Relaxed structures: Hf3B4

Hydrostatic pressure was applied to Hf3B4. The atoms and the lattice relaxed at each pressure.

Hf3B4 (Immm), relaxed in r2SCAN:
{"group": "Immm", "cell": {"a": 3.179, "b": 3.495, "c": 14.613}, "sites": [["B", "4i", 0, 0, 0.4372], ["B", "4j", 0, 0.5, 0.1279], ["Hf", "2a", 0, 0, 0], ["Hf", "4j", 0, 0.5, 0.3167]]}

Hf3B4 (Immm), relaxed in PBEsol:
{"group": "Immm", "cell": {"a": 3.164, "b": 3.469, "c": 14.539}, "sites": [["B", "4i", 0, 0, 0.4371], ["B", "4j", 0, 0.5, 0.1281], ["Hf", "2a", 0, 0, 0], ["Hf", "4j", 0, 0.5, 0.3166]]}

Hf3B4 (Immm), relaxed in HSEsol:
{"group": "Immm", "cell": {"a": 3.167, "b": 3.47, "c": 14.544}, "sites": [["B", "4i", 0, 0, 0.4373], ["B", "4j", 0, 0.5, 0.1279], ["Hf", "2a", 0, 0, 0], ["Hf", "4j", 0, 0.5, 0.3165]]}

Hf3B4 (Immm), relaxed in HSE06:
{"group": "Immm", "cell": {"a": 3.181, "b": 3.493, "c": 14.634}, "sites": [["B", "4i", 0, 0, 0.4374], ["B", "4j", 0, 0.5, 0.1275], ["Hf", "2a", 0, 0, 0], ["Hf", "4j", 0, 0.5, 0.3166]]}

Hf3B4 (Immm), at 5 GPa, relaxed in r2SCAN:
{"group": "Immm", "cell": {"a": 3.159, "b": 3.469, "c": 14.501}, "sites": [["B", "4i", 0, 0, 0.4371], ["B", "4j", 0, 0.5, 0.1283], ["Hf", "2a", 0, 0, 0], ["Hf", "4j", 0, 0.5, 0.3165]]}

Hf3B4 (Immm), at 5 GPa, relaxed in PBEsol:
{"group": "Immm", "cell": {"a": 3.143, "b": 3.442, "c": 14.433}, "sites": [["B", "4i", 0, 0, 0.437], ["B", "4j", 0, 0.5, 0.1283], ["Hf", "2a", 0, 0, 0], ["Hf", "4j", 0, 0.5, 0.3163]]}

Hf3B4 (Immm), at 5 GPa, relaxed in HSEsol:
{"group": "Immm", "cell": {"a": 3.147, "b": 3.446, "c": 14.437}, "sites": [["B", "4i", 0, 0, 0.4372], ["B", "4j", 0, 0.5, 0.1282], ["Hf", "2a", 0, 0, 0], ["Hf", "4j", 0, 0.5, 0.3162]]}

Hf3B4 (Immm), at 5 GPa, relaxed in HSE06:
{"group": "Immm", "cell": {"a": 3.161, "b": 3.467, "c": 14.521}, "sites": [["B", "4i", 0, 0, 0.4373], ["B", "4j", 0, 0.5, 0.1279], ["Hf", "2a", 0, 0, 0], ["Hf", "4j", 0, 0.5, 0.3164]]}

Hf3B4 (Immm), at 10 GPa, relaxed in r2SCAN:
{"group": "Immm", "cell": {"a": 3.139, "b": 3.445, "c": 14.4}, "sites": [["B", "4i", 0, 0, 0.4371], ["B", "4j", 0, 0.5, 0.1285], ["Hf", "2a", 0, 0, 0], ["Hf", "4j", 0, 0.5, 0.3162]]}

Hf3B4 (Immm), at 10 GPa, relaxed in PBEsol:
{"group": "Immm", "cell": {"a": 3.123, "b": 3.417, "c": 14.338}, "sites": [["B", "4i", 0, 0, 0.437], ["B", "4j", 0, 0.5, 0.1284], ["Hf", "2a", 0, 0, 0], ["Hf", "4j", 0, 0.5, 0.316]]}

Hf3B4 (Immm), at 10 GPa, relaxed in HSEsol:
{"group": "Immm", "cell": {"a": 3.129, "b": 3.423, "c": 14.339}, "sites": [["B", "4i", 0, 0, 0.4371], ["B", "4j", 0, 0.5, 0.1285], ["Hf", "2a", 0, 0, 0], ["Hf", "4j", 0, 0.5, 0.316]]}

Hf3B4 (Immm), at 10 GPa, relaxed in HSE06:
{"group": "Immm", "cell": {"a": 3.142, "b": 3.443, "c": 14.418}, "sites": [["B", "4i", 0, 0, 0.4372], ["B", "4j", 0, 0.5, 0.1282], ["Hf", "2a", 0, 0, 0], ["Hf", "4j", 0, 0.5, 0.3161]]}

Hf3B4 (Immm), at 15 GPa, relaxed in r2SCAN:
{"group": "Immm", "cell": {"a": 3.121, "b": 3.422, "c": 14.309}, "sites": [["B", "4i", 0, 0, 0.437], ["B", "4j", 0, 0.5, 0.1287], ["Hf", "2a", 0, 0, 0], ["Hf", "4j", 0, 0.5, 0.316]]}

Hf3B4 (Immm), at 15 GPa, relaxed in PBEsol:
{"group": "Immm", "cell": {"a": 3.105, "b": 3.394, "c": 14.25}, "sites": [["B", "4i", 0, 0, 0.4369], ["B", "4j", 0, 0.5, 0.1285], ["Hf", "2a", 0, 0, 0], ["Hf", "4j", 0, 0.5, 0.3157]]}

Hf3B4 (Immm), at 15 GPa, relaxed in HSEsol:
{"group": "Immm", "cell": {"a": 3.112, "b": 3.402, "c": 14.249}, "sites": [["B", "4i", 0, 0, 0.4371], ["B", "4j", 0, 0.5, 0.1287], ["Hf", "2a", 0, 0, 0], ["Hf", "4j", 0, 0.5, 0.3158]]}

Hf3B4 (Immm), at 15 GPa, relaxed in HSE06:
{"group": "Immm", "cell": {"a": 3.125, "b": 3.422, "c": 14.325}, "sites": [["B", "4i", 0, 0, 0.4372], ["B", "4j", 0, 0.5, 0.1284], ["Hf", "2a", 0, 0, 0], ["Hf", "4j", 0, 0.5, 0.3159]]}
